Relaxed structures: V3Al on amorphous Al2O3

The learned potential PET-MAD made the oxide and the electrode by melting and quenching. DFT then relaxed the atoms toward forces of 0.1 eV/Å.

A periodic stack of oxide and electrode (Al79O87V63), relaxed in r2SCAN:
229
Lattice="10.5 0 0 0 10.5 0 0 0 26.7162" pbc="T T T"
O 7.389 8.351 0.183
Al 9.782 3.256 0.431
O 1.784 5.872 0.523
O 6.792 5.59 0.704
Al 0.129 6.282 0.705
O 1.08 3.132 1.067
O 4.123 1.637 1.248
O 4.003 4.545 1.167
O 8.977 1.835 1.272
O 6.433 3.09 1.389
O 9.745 4.855 1.395
O 2.295 9.49 1.404
O 6.566 0.158 1.605
Al 9.845 0.276 1.592
Al 4.784 10.351 1.563
Al 7.334 1.683 1.91
Al 2.696 5.476 1.94
Al 7.136 8.927 1.867
Al 4.746 3.109 1.956
O 0.155 7.538 2.009
O 5.365 8.56 2.09
O 0.749 0.966 2.321
O 8.867 9.505 2.394
Al 6.84 5.811 2.46
Al 1.69 8.248 2.479
O 2.969 7.086 2.725
O 7.666 7.356 2.714
Al 1.24 2.779 2.808
Al 2.272 0.256 2.944
Al 9.469 4.651 3.145
Al 9.302 7.783 3.224
O 4.028 10.423 3.23
O 7.737 4.515 3.293
O 1.991 4.568 3.325
Al 4.593 7.554 3.33
O 5.346 5.951 3.399
O 7.466 1.821 3.647
O 5.166 3.321 3.659
O 2.37 1.854 3.814
O 10.27 3.204 3.781
O 1.435 9.385 3.846
O 9.752 6.104 3.981
Al 6.916 3.356 4.362
Al 4.694 4.675 4.773
O 9.618 0.535 4.929
O 9.655 8.283 4.909
O 4.635 8.381 4.914
Al 4.729 10.163 4.86
Al 7.833 0.841 5.126
Al 2.153 5.041 5.155
Al 0.202 9.634 5.159
O 6.345 0.052 5.262
Al 10.059 2.232 5.265
O 3.612 6.053 5.31
Al 2.713 2.041 5.544
O 3.289 3.692 5.548
O 6.234 4.412 5.626
Al 9.828 6.646 5.697
O 8.354 2.59 5.793
O 3.426 0.41 5.89
O 0.867 5.785 6.09
O 1.047 2.249 6.187
Al 4.299 7.33 6.349
O 8.39 6.255 6.604
O 0.949 9.528 6.692
Al 6.918 5.308 7.013
O 5.676 6.661 7.189
Al 2.621 9.893 7.232
O 3.257 8.243 7.388
Al 8.541 2.802 7.723
Al 0.878 2.536 8.097
V 0.822 6.03 8.152
Al 7.836 10.023 8.443
Al 8.762 6.731 8.481
V 0.086 8.788 8.506
Al 6.394 1.868 8.852
V 5.952 6.426 9.132
V 2.198 7.558 9.127
Al 4.857 4.118 9.177
Al 1.662 0.331 9.339
V 2.327 4.327 9.343
V 3.561 1.977 9.402
V 7.412 4.315 9.405
V 9.963 4.32 9.498
V 9.558 1.106 9.637
V 4.949 10.414 9.66
V 8.781 8.733 10.568
V 10.367 6.953 10.663
V 4.003 6.38 10.78
V 3.364 8.988 10.815
V 7.102 0.275 10.88
V 0.699 2.211 10.991
V 7.918 6.108 10.983
Al 6.027 8.233 10.995
V 1.552 5.13 11.071
V 0.706 9.54 11.114
V 8.237 2.7 11.224
V 5.4 2.129 11.258
V 3.377 3.52 11.54
Al 5.821 4.639 11.518
V 2.836 0.883 11.566
V 9.762 4.491 12
V 2.11 7.487 12.077
Al 9.305 0.498 12.213
V 4.975 10.314 12.242
V 7.267 9.337 13.016
V 3.457 5.453 13.148
V 8.685 6.948 13.127
V 0.062 8.611 13.086
V 6.294 6.482 13.152
V 4.432 8.023 13.238
V 6.862 1.583 13.328
V 7.799 4.297 13.287
Al 1.315 3.416 13.406
V 0.684 5.982 13.362
V 2.59 9.649 13.561
V 3.622 1.892 13.672
V 0.9 0.774 13.869
Al 5.416 3.856 14.045
V 9.335 2.188 14.251
V 9.16 9.815 14.632
V 5.1 10.383 14.565
V 9.618 4.712 14.814
V 2.149 7.173 14.815
V 4.886 6.238 15.116
V 6.719 8.244 15.065
V 9.857 7.326 15.283
V 3.166 4.04 15.37
V 7.347 5.743 15.488
V 7.409 3.128 15.714
Al 7.254 0.504 15.826
Al 2.988 0.536 15.88
V 1.108 2.44 15.9
V 3.731 8.468 15.892
V 0.871 9.566 15.854
V 5.158 2.03 15.957
V 1.051 5.057 16.22
V 9.599 0.937 16.623
V 8.396 8.709 16.746
V 5.239 4.273 16.825
V 5.236 9.796 16.993
V 1.005 7.548 17.104
Al 3.29 6.109 17.163
Al 9.602 3.447 17.28
Al 5.986 7.116 17.333
Al 9.212 6.109 17.436
V 2.467 3.558 17.762
Al 1.356 0.837 18
V 2.903 9.066 18.042
V 7.396 2.282 18.089
Al 3.993 1.284 18.242
V 7.189 4.548 18.174
Al 10.146 9.329 18.556
O 3.517 8.226 19.637
O 2.145 3.951 19.669
Al 2.596 5.707 19.709
Al 8.955 4.938 19.886
Al 5.133 9.007 19.903
O 7.805 2.118 20.084
O 7.085 4.883 20.096
O 6.714 9.909 20.135
O 6.217 7.493 20.332
O 9.473 8.563 20.301
O 10.052 3.694 20.594
O 1.567 6.916 20.613
Al 7.701 8.516 20.629
Al 5.753 5.844 20.793
O 0.378 1.412 20.938
Al 6.89 0.925 20.982
Al 1.377 3.035 20.96
O 3.935 5.702 21.005
Al 9.257 2.079 21.245
Al 10.484 7.393 21.233
O 9.459 5.954 21.301
Al 2.951 8.154 21.31
O 4.447 9.264 21.641
O 5.443 1.244 21.896
O 1.729 9.347 21.854
O 8.382 0.598 21.977
O 2.499 1.873 21.969
Al 1.318 0.533 22.113
O 1.528 4.462 22.234
Al 10.233 4.639 22.33
O 7.616 8.449 22.417
O 6.109 5.819 22.604
Al 4.089 2.054 22.664
Al 3.07 5.3 22.708
O 9.701 2.957 22.818
O 4.377 3.775 22.894
O 2.835 7.287 22.905
O 0.069 7.541 23.07
Al 5.05 10.041 23.155
Al 6.512 7.404 23.334
Al 8.258 9.981 23.377
Al 1.367 8.68 23.521
Al 5.911 4.326 23.596
O 7.245 3.156 23.707
O 0.65 10.468 23.713
O 5.113 8.305 23.946
O 6.618 10.466 23.892
O 9.574 5.172 23.95
O 4.124 0.897 24.069
Al 9.302 6.924 24.325
Al 9.028 3.454 24.365
Al 7.071 1.543 24.522
O 3.225 5.572 24.501
O 8.986 8.835 24.51
O 8.763 1.04 24.636
Al 3.686 7.364 24.616
O 7.414 6.771 24.725
O 2.341 8.588 25.078
Al 10.452 0.733 25.201
O 5.626 4.561 25.337
O 0.099 2.647 25.533
O 6.075 2.035 25.847
O 3.336 3.052 25.774
Al 4.391 1.473 25.893
O 1.707 0.776 26.011
Al 3.961 4.915 25.987
O 8.411 3.681 26.055
O 4.639 6.819 26.109
O 9.837 7.109 26.097
Al 8.985 8.701 26.225
Al 1.765 2.518 26.282
Al 6.428 6.908 26.256
Al 2.583 9.784 26.385
Al 6.73 3.87 26.541
O 4.281 10.221 26.506
O 9.958 10.117 26.656

A periodic stack of oxide and electrode (Al79O87V63), relaxed in r2SCAN:
229
Lattice="10.5 0 0 0 10.5 0 0 0 27.8468" pbc="T T T"
O 7.195 8.536 0.013
Al 9.04 8.678 0.039
O 6.349 3.408 0.29
O 9.2 4.676 0.437
O 2.862 7.985 0.367
O 4.223 1.267 0.54
Al 5.988 1.674 0.487
O 3.707 4.245 0.491
O 6.48 5.905 0.535
Al 0.533 0.658 0.604
Al 3.156 6.084 0.665
Al 3.726 9.903 0.715
Al 3.082 2.605 0.853
Al 7.495 4.565 1.125
O 1.344 6.236 1.076
O 1.873 10.059 1.061
Al 5.953 7.521 1.301
Al 1.411 8.202 1.38
O 10.066 8.355 1.519
Al 10.367 5.408 1.596
O 5.19 9.315 1.648
O 4.407 6.655 1.903
O 10.37 1.337 2.089
O 6.366 1.291 2.193
O 2.59 2.57 2.567
O 9.133 6.227 2.566
O 7.48 4.079 2.829
O 0.463 4.229 2.753
O 6.915 7.705 2.765
O 8.327 9.848 2.787
Al 6.504 9.995 2.755
Al 8.779 8.049 2.958
O 2.23 8.073 3.013
Al 0.826 2.524 3.087
Al 6.667 2.576 3.417
Al 3.578 6.869 3.436
Al 9.462 0.579 3.567
O 2.865 5.285 3.674
Al 3.33 3.587 3.89
Al 8.335 5.451 4.011
O 8.012 1.682 4.183
O 4.988 2.933 4.312
Al 0.967 5.033 4.38
Al 1.309 8.47 4.447
O 6.121 9.549 4.399
O 10.4 9.543 4.404
O 0.202 1.648 4.485
O 8.487 7.4 4.646
Al 6.434 7.599 4.62
O 6.706 5.67 4.84
O 4.562 7.385 4.822
O 1.835 3.493 4.939
O 9.714 4.772 4.947
O 0.958 6.778 4.933
O 2.356 8.945 5.783
Al 7.865 1.687 5.968
Al 1.192 2.075 5.986
Al 6.212 9.894 6.127
O 6.141 1.209 6.222
O 3.156 1.572 6.153
Al 4.78 2.371 6.175
Al 10.12 9.902 6.239
O 8.546 0.126 6.321
O 7.9 3.389 6.349
Al 6.768 4.79 6.409
Al 3.779 7.93 6.383
O 6.862 8.224 6.388
Al 8.442 7.421 6.473
O 0.977 0.399 6.713
Al 9.459 4.359 6.736
Al 0.95 6.949 6.748
O 10.063 8.195 6.849
O 4.554 9.538 6.805
O 5.273 3.953 6.922
Al 2.741 10.43 6.93
O 8.145 5.773 7.024
O 2.695 6.655 6.98
O 0.012 2.877 7.066
O 0.224 5.512 7.337
V 3.163 5.896 8.715
V 4.851 4.442 8.879
V 4.552 9.524 8.925
V 0.111 2.805 9.072
V 0.395 4.968 9.169
Al 4.559 1.725 9.504
Al 2.178 0.815 9.603
Al 8.394 3.988 9.853
V 2.512 8.497 9.873
Al 6.89 0.603 9.994
V 4.705 7.111 10.045
V 2.527 3.588 10.061
Al 7.141 8.334 10.266
V 5.933 3.472 10.799
V 9.441 6.678 10.81
V 1.866 6.161 10.892
V 9.596 10.005 10.851
V 4.521 9.918 11.063
V 7.063 5.719 11.302
V 8.68 1.775 11.491
V 0.626 2.02 11.541
V 10.369 4.513 11.469
V 4.232 5.347 11.486
V 3.434 1.945 11.945
Al 1.85 10.194 11.863
V 3.064 7.89 12.117
Al 5.576 7.576 12.443
V 0.505 7.951 12.361
Al 7.273 10.038 12.449
V 6.034 1.749 12.509
V 2.262 3.805 12.659
V 7.834 3.727 12.759
V 8.352 7.73 12.777
V 10.018 10.261 13.047
V 4.835 3.829 13.216
V 4.389 10.069 13.221
V 9.407 5.885 13.517
V 1.498 5.944 13.591
Al 10.356 3.473 13.847
V 1.549 1.508 13.933
V 6.686 5.547 13.904
V 8.575 1.538 14.126
V 4.014 5.973 14.33
V 1.941 9.766 14.439
V 4.051 1.767 14.602
V 3.167 7.972 14.672
V 6.215 0.221 14.796
V 6.021 7.935 14.911
Al 8.383 9.3 14.894
Al 6.443 2.754 15.018
V 0.208 7.891 15.084
Al 2.201 3.79 15.296
V 10.463 0.154 15.594
V 8.436 4.096 15.57
V 0.035 5.314 15.812
V 4.643 4.217 16.037
V 8.498 6.9 15.966
V 4.147 9.902 16.028
V 8.082 1.024 16.433
V 6.457 5.756 16.401
V 2.242 1.332 16.545
V 10.342 2.706 16.477
V 2.387 6.275 16.468
V 4.678 7.588 16.922
V 6.685 9.097 16.897
V 5.355 1.305 17.032
V 1.839 9.115 17.026
V 9.436 8.937 17.295
V 0.427 7.013 17.666
V 6.39 3.64 17.799
V 1.51 4.481 17.814
Al 9.002 5.095 17.961
V 10.402 0.618 18.069
Al 3.722 2.89 18.169
Al 4.436 5.416 18.246
V 2.812 0.399 18.508
V 5.069 9.72 18.486
Al 8.601 2.466 18.626
Al 6.999 7.22 18.715
Al 2.935 7.6 18.84
V 1.187 2.402 18.86
Al 7.798 10.331 18.926
Al 0.657 9.098 19.382
Al 5.911 1.533 19.585
Al 5.796 4.098 20.346
O 3.605 7.819 20.55
O 6.838 7.007 20.623
O 1.124 2.131 20.718
Al 10.078 1.194 20.826
O 5.734 2.467 21.173
O 0.926 9.035 21.168
O 1.898 4.708 21.28
Al 5.117 7.06 21.268
O 4.753 5.215 21.389
O 9.779 7.03 21.734
Al 2.516 8.564 21.744
Al 0.753 6.011 21.756
Al 0.857 3.304 22.045
O 9.595 0.091 22.147
Al 7.981 6.89 22.083
O 9.727 2.495 22.226
Al 3.391 4.319 22.278
Al 9.961 8.849 22.347
O 5.187 8.223 22.547
O 1.967 7.08 22.55
O 7.084 0.563 22.693
Al 5.934 1.907 22.917
O 2.357 2.875 22.919
O 8.242 8.441 22.948
O 0.21 4.792 23.004
O 7.378 5.629 23.085
O 2.835 9.607 23.149
Al 8.614 1.464 23.153
O 4.721 3.201 23.388
O 4.666 0.712 23.744
O 7.379 2.785 23.775
Al 4.613 9.269 23.8
Al 7.47 9.738 23.786
O 3.411 5.236 23.877
Al 3.363 1.895 23.979
O 0.244 8.955 24.005
Al 2.633 6.735 24.11
Al 7.397 4.478 24.351
Al 1.674 9.919 24.446
Al 0.083 5.034 24.677
O 8.578 0.369 24.757
Al 4.428 4.186 24.814
O 3.78 7.872 24.793
O 1.867 1.109 24.889
O 6.195 9.296 24.925
O 1.1 6.45 25.052
O 8.907 4.802 25.316
Al 0.346 7.997 25.513
O 3.41 2.958 25.589
O 5.918 4.595 25.628
O 0.642 3.834 25.897
Al 1.769 2.484 26.041
O 1.805 8.935 25.964
Al 8.526 0.82 26.459
Al 3.413 8.04 26.509
O 9.604 7.71 26.604
Al 9.512 3.903 26.723
Al 6.192 9.502 26.682
O 9.057 2.327 26.917
O 4.08 6.266 26.947
O 4.465 9.424 26.963
O 6.825 0.631 27.121
Al 5.327 4.901 27.388
O 9.66 10.355 27.521
O 1.607 2.022 27.756

A periodic stack of oxide and electrode (Al79O87V63), relaxed in r2SCAN:
229
Lattice="10.5 0 0 0 10.5 0 0 0 27.2146" pbc="T T T"
O 4.242 5.056 0.201
O 4.896 2.17 0.267
O 10.462 7.131 0.279
O 6.164 10.084 0.379
Al 6.048 8.376 0.538
O 7.098 3.966 0.591
O 0.644 1.379 0.77
Al 5.418 3.833 0.771
O 7.735 7.815 0.94
Al 0.834 3.157 0.959
Al 2.71 4.969 1.121
Al 5.919 1.005 1.263
O 0.78 9.27 1.371
O 4.661 8.051 1.513
O 2.508 3.307 1.722
Al 8.159 3.316 1.776
O 9.887 3.685 1.817
O 7.58 1.557 1.89
O 1.922 6.261 2.018
Al 0.565 7.546 2.035
Al 1.012 0.307 2.188
O 5.105 3.783 2.544
O 9.523 6.636 2.669
O 4.942 1.087 2.777
Al 3.671 2.499 2.836
Al 7.895 7.398 2.763
O 6.331 6.495 2.911
Al 8.282 0.365 3.008
O 2.515 0.749 2.954
Al 4.784 7.429 3.094
O 10.057 0.445 3.172
O 7.721 9.175 3.238
O 7.966 4.271 3.32
Al 6.253 4.819 3.547
Al 9.748 4.97 3.453
O 0.987 4.476 3.84
O 3.846 6.141 3.843
Al 3.922 10.489 3.758
Al 2.034 6.048 3.858
O 1.14 7.696 3.875
O 4.495 8.845 4.223
O 3.179 3.033 4.466
O 8.076 0.864 4.681
O 7.713 7.234 4.94
Al 10.055 0.542 4.986
Al 7.798 8.964 5.07
O 10.39 2.255 5.25
Al 1.454 3.247 5.205
O 5.785 4.892 5.233
O 9.809 5.669 5.186
Al 0.561 8.575 5.319
O 3.942 0.599 5.417
O 9.473 9.362 5.385
O 1.255 10.215 5.424
Al 4.121 5.616 5.65
O 2.297 5.691 5.638
Al 4.04 2.379 5.93
O 6.465 9.763 6.012
Al 7.051 1.02 6.122
Al 8.374 6.08 6.142
Al 4.841 8.862 6.071
O 5.867 2.322 6.174
Al 0.697 5.814 6.393
O 8.075 4.248 6.548
O 4.678 7.113 6.472
Al 2.521 0.225 6.61
O 2.301 2.07 6.6
Al 9.457 3.053 6.623
O 0.581 4.002 6.718
O 0.622 7.568 6.721
O 4.135 4.032 6.827
Al 6.204 4.05 6.836
O 8.458 1.602 7.095
O 3.662 9.442 7.293
Al 7.499 7.367 8.359
V 1.374 2.032 8.457
V 4.886 6.937 8.463
V 10.249 7.166 8.457
Al 3.71 3.855 8.625
V 0.305 4.532 8.607
V 8.39 4.905 8.744
Al 8.522 1.632 8.929
Al 1.298 9.923 8.981
Al 3.968 9.389 9.228
V 6.642 9.665 9.176
V 9.275 9.555 9.344
V 1.828 6.488 9.385
V 6.003 5.295 9.476
Al 5.763 1.608 9.599
V 3.04 1.399 9.777
V 3.68 5.643 10.4
V 1.823 3.726 10.53
V 9.852 3.134 10.6
V 5.883 7.929 10.641
V 8.616 7.892 10.591
V 7.408 3.482 10.65
V 10.044 5.504 10.739
V 0.442 1.052 10.799
V 0.598 8.122 10.837
V 7.802 0.147 10.958
V 4.526 3.239 11.184
Al 7.504 5.899 11.505
V 3.347 7.921 11.514
V 2.282 10.012 11.477
V 4.772 0.08 11.589
V 1.71 6.056 12.017
V 5.001 6.092 12.228
V 2.54 1.838 12.267
V 6.595 1.95 12.273
V 9.764 9.546 12.426
Al 9.176 1.702 12.735
V 7.561 8.504 12.697
V 9.746 6.648 12.845
V 8.447 4.09 13.003
V 0.511 3.695 13.098
V 3.021 4.219 13.126
V 5.881 4.259 13.248
Al 1.407 8.417 13.439
V 0.883 0.694 13.541
Al 5.057 8.318 13.465
V 4.611 2.072 13.587
Al 6.1 0.021 13.994
V 7.365 6.412 14.042
V 3.291 10.286 14.084
V 3.396 6.548 14.309
V 1.239 6.04 14.511
V 8.655 10.496 14.618
V 7.361 2.171 14.902
V 9.612 7.889 14.91
V 2.438 2.1 15.051
Al 9.504 5.088 15.09
V 9.999 2.484 15.214
V 7.134 8.458 15.276
Al 4.366 3.996 15.471
V 7.036 4.467 15.53
V 0.414 10.341 15.566
V 5.403 6.559 15.715
V 4.784 1.202 15.98
V 1.608 4.095 15.985
V 4.513 8.868 16.092
Al 1.824 8.123 16.162
V 7.038 10.454 16.588
V 8.102 6.587 16.698
V 2.838 10.476 16.776
V 8.999 1.264 16.94
V 3.142 5.947 16.883
V 9.278 9.049 16.917
Al 0.243 6.101 17.255
Al 1.042 1.773 17.394
V 8.434 3.99 17.422
V 3.577 2.485 17.502
Al 6.418 2.384 17.562
Al 6.406 8.106 17.814
Al 5.77 5.145 17.904
V 3.881 7.447 18.116
Al 4.984 10.463 18.334
V 9.874 3.492 18.449
Al 1.907 4.332 18.532
Al 7.609 3.761 20.012
O 3.573 7.537 20.09
O 5.271 10.265 20.218
O 9.147 2.91 20.285
O 2.001 4.746 20.36
Al 2.29 6.464 20.62
O 0.705 7.303 20.747
O 6.246 2.659 20.895
Al 4.221 8.969 20.936
O 1.013 2.034 21.022
O 2.622 9.839 21.026
Al 6.39 0.846 21.144
O 10.375 10.255 21.207
Al 9.772 1.616 21.335
O 3.393 2.427 21.319
O 7.898 5.215 21.253
Al 9.184 6.551 21.303
Al 1.051 8.978 21.265
O 8.102 0.628 21.428
Al 1.89 3.455 21.502
O 8.463 8.076 21.482
Al 2.321 0.973 21.589
Al 4.842 3.285 21.792
O 5.066 5.049 21.963
Al 8.877 9.639 21.989
O 2.664 6.417 22.427
O 4.777 8.347 22.504
Al 6.768 5.017 22.622
O 5.746 0.54 22.772
O 9.996 6.11 22.836
Al 4.452 6.539 23.005
O 1.073 8.596 23.007
O 9.945 2.226 23.089
Al 1.128 6.862 23.227
O 1.808 0.716 23.276
O 1.873 3.638 23.28
O 7.134 3.449 23.394
O 4.681 2.995 23.566
O 6.338 6.398 23.642
O 9.345 9.856 23.704
Al 6.007 1.838 24.044
Al 5.167 9.689 24.002
Al 8.636 2.822 24.125
Al 0.636 9.991 24.091
Al 1.093 2.143 24.151
Al 3.335 3.828 24.346
O 3.934 5.53 24.62
Al 9.606 5.755 24.574
O 6.851 9.161 24.623
O 7.667 1.435 24.8
O 0.793 6.272 24.88
Al 6.904 7.416 24.931
O 4.043 8.65 24.918
O 9.333 4.137 24.996
Al 8.251 10.263 25.049
O 4.946 0.764 25.053
O 0.318 1.004 25.287
O 8.574 7.017 25.412
O 2.707 2.594 25.45
O 1.114 9.127 25.596
Al 2.802 8.928 26.082
Al 3.775 1.35 26.233
Al 4.262 6.39 26.171
O 5.827 7.201 26.331
O 9.183 9.695 26.493
Al 1.176 6.322 26.566
O 2.739 7.173 26.658
O 2.79 0.03 26.835
Al 0.56 10.464 26.761
Al 9.027 7.964 26.948
O 1.369 4.651 27.174

A periodic stack of oxide and electrode (Al79O87V63), relaxed in r2SCAN:
229
Lattice="10.5 0 0 0 10.5 0 0 0 27.7457" pbc="T T T"
Al 1.03 8.381 0.006
Al 3.225 1.451 0.238
O 4.136 2.976 0.17
O 7.517 9.773 0.196
O 5.149 7.715 0.361
O 4.555 0.151 0.538
Al 8.848 5.495 0.49
Al 1.662 5.697 0.45
O 8.274 3.791 0.704
Al 3.927 9.009 0.664
Al 5.73 3.404 0.786
O 6.673 1.904 0.887
Al 6.247 0.215 0.993
O 0.004 5.269 0.97
O 7.757 6.632 1.041
Al 9.157 9.719 1.096
O 9.346 0.964 1.251
O 1.834 7.278 1.283
Al 6.137 6.679 1.526
O 0.618 9.606 1.46
Al 0.731 1.146 1.65
O 5.322 4.982 1.665
Al 8.327 2.331 1.773
O 2.183 4.74 2.037
O 2.591 1.588 2.054
O 3.466 9.101 2.388
O 10.472 2.744 2.472
Al 0.462 4.45 2.514
O 6.184 10.026 2.632
Al 3.817 4.938 2.703
O 8.932 9.118 2.821
Al 2.501 7.688 2.869
O 6.232 7.526 3.027
O 7.449 2.457 3.249
Al 0.17 9.354 3.199
O 3.765 6.569 3.326
O 0.587 0.495 3.503
Al 4.609 9.881 3.541
Al 3.215 2.205 3.602
Al 7.32 8.981 3.699
O 4.114 3.74 3.947
O 10.127 4.936 3.907
O 4.577 1.106 3.962
O 1.185 8.136 3.992
Al 0.238 2.069 4.141
Al 6.359 1.647 4.314
Al 5.154 7.186 4.368
O 1.802 2.779 4.577
O 7.268 0.171 4.835
O 4.619 8.758 4.859
O 7.465 7.954 5.118
O 5.469 5.762 5.339
O 9.632 1.818 5.404
O 1.981 5.846 5.428
Al 9.637 5.101 5.546
O 6.017 2.726 5.688
Al 1.113 7.301 5.657
Al 4.795 4.068 5.791
Al 1.89 4.168 5.829
Al 8.504 0.572 5.987
O 9.911 6.832 5.979
O 8.051 4.601 6.155
Al 8.583 7.953 6.419
O 0.231 3.986 6.454
O 9.352 9.581 6.494
Al 6.78 5.795 6.559
O 3.32 3.744 6.734
O 1.449 8.508 6.918
Al 7.078 3.195 7.096
Al 9.974 2.512 7.16
O 8.205 1.8 7.282
O 5.832 4.531 7.407
O 0.505 1.109 7.525
O 7.57 7.008 7.533
Al 0.337 9.825 7.58
V 4.933 8.563 7.891
Al 4.386 0.572 8.011
Al 2.172 8.208 8.665
V 3.2 3.436 8.891
V 6.414 7.557 9.017
Al 6.698 10.276 9.127
V 5.93 4.102 9.359
V 0.279 1.3 9.502
V 8.017 2.303 9.494
Al 10.461 3.909 9.63
Al 4.059 6.487 9.577
V 2.429 0.324 9.876
V 4.6 1.972 10.092
V 4.33 9.195 10.053
V 0.043 9.484 10.13
Al 8.232 4.777 10.612
V 1.93 5.481 10.711
Al 10.117 6.742 10.687
Al 7.924 8.526 10.781
V 1.935 2.851 10.919
V 4.153 4.369 11.243
V 6.079 5.998 11.303
V 1.806 8.271 11.27
V 8.749 0.579 11.353
V 6.613 2.917 11.492
Al 5.996 0.372 11.577
V 9.524 2.57 11.849
V 1.042 0.355 11.992
V 3.518 9.856 12.222
V 3.439 6.97 12.26
V 5.69 8.347 12.272
V 10.462 4.556 12.374
V 9.927 8.716 12.397
V 3.765 1.829 12.521
V 8.116 6.817 12.8
V 2.802 4.334 13.161
V 7.6 4.485 13.175
V 0.735 6.521 13.189
V 7.709 9.664 13.184
V 1.251 2.288 13.352
V 7.409 1.73 13.665
V 5.333 3.471 13.697
V 5.3 6.115 13.761
V 5.333 0.288 14.044
V 9.846 0.393 13.954
V 1.477 8.656 13.987
V 4.069 8.523 14.355
Al 9.46 3.102 14.482
V 2.407 0.131 14.659
V 9.339 8.24 14.671
V 9.37 5.672 14.8
Al 2.791 6.365 14.846
V 6.579 8.406 14.851
V 1.327 4.299 15.012
V 3.294 2.194 15.208
V 7.119 6.318 15.598
V 7.284 4.077 15.709
V 5.933 1.996 15.798
V 7.726 10.363 15.793
Al 0.644 1.773 15.887
V 4.434 4.349 15.995
V 0.5 6.808 16.241
V 0.292 9.658 16.152
V 4.713 7.05 16.307
V 4.756 10.134 16.255
V 8.483 1.91 16.692
V 2.625 8.486 16.651
V 8.862 7.914 16.939
V 10.291 4.242 16.979
V 2.101 3.343 17.348
V 2.252 5.795 17.379
V 2.034 0.34 17.459
Al 6.448 8.504 17.633
V 8.906 5.516 17.659
Al 4.186 1.9 17.786
V 6.654 0.654 17.882
Al 6.156 5.715 17.929
Al 6.454 3.236 18.104
Al 9.232 10.304 18.101
Al 0.709 8.341 18.467
V 3.899 4.561 18.622
Al 0.011 2.135 18.691
Al 4.274 9.772 18.727
Al 3.941 7.235 18.82
O 8.83 5.754 19.623
Al 8.839 7.545 19.677
O 0.069 8.13 20.217
O 9.926 2.687 20.32
Al 9.682 4.491 20.492
O 3.823 4.118 20.573
Al 4.447 5.778 20.913
O 0.645 5.168 20.98
O 7.898 8.085 21.147
O 2.151 1.333 21.251
O 8.05 0.709 21.411
Al 3.039 2.817 21.48
Al 8.829 2.215 21.635
O 8.371 3.984 21.712
O 6.038 5.911 21.662
Al 0.694 8.413 21.835
Al 8.293 9.626 21.984
O 3.266 6.361 22.138
O 2.328 9.11 22.066
Al 1.707 5.512 22.227
Al 3.077 0.306 22.271
Al 6.68 7.504 22.449
O 4.21 1.916 22.529
Al 7.081 4.805 22.601
O 2.168 3.808 22.695
O 9.973 9.423 22.696
O 0.869 7.002 22.94
Al 3.351 7.932 23.001
O 5.088 8.182 22.963
O 7.196 9.194 23.3
O 9.21 2.05 23.422
O 7.533 6.286 23.547
O 6.431 3.603 23.637
O 3.811 10.231 23.796
Al 5.198 2.434 23.886
Al 5.59 9.709 23.995
O 6.243 1.002 24.386
Al 2.353 3.712 24.408
O 9.871 5.059 24.429
Al 10.099 9.426 24.462
Al 7.992 1.292 24.577
Al 9.852 3.299 24.551
O 2.023 5.428 24.622
Al 0.52 6.452 24.646
O 2.824 7.95 24.734
O 9.726 7.708 24.921
O 3.983 3.363 24.993
Al 8.406 6.446 25.048
O 0.999 2.714 25.075
O 1.022 10.184 25.16
O 8.714 10.274 25.273
Al 3.206 9.654 25.474
O 8.562 2.628 25.691
O 5.055 9.13 25.668
O 4.661 6.154 25.845
Al 2.866 6.488 25.808
Al 1.411 1.197 25.986
O 7.302 7.643 25.957
O 3.134 0.883 26.165
Al 5.576 7.579 26.318
Al 4.371 4.308 26.491
O 8.518 5.361 26.484
Al 8.255 9.017 26.499
O 1.165 6.854 26.603
Al 7.786 3.782 26.707
O 6.097 4.033 26.886
O 2.882 5.116 27.095
O 2.655 8.988 27.197
O 9.743 8.717 27.438
O 1.306 1.476 27.718
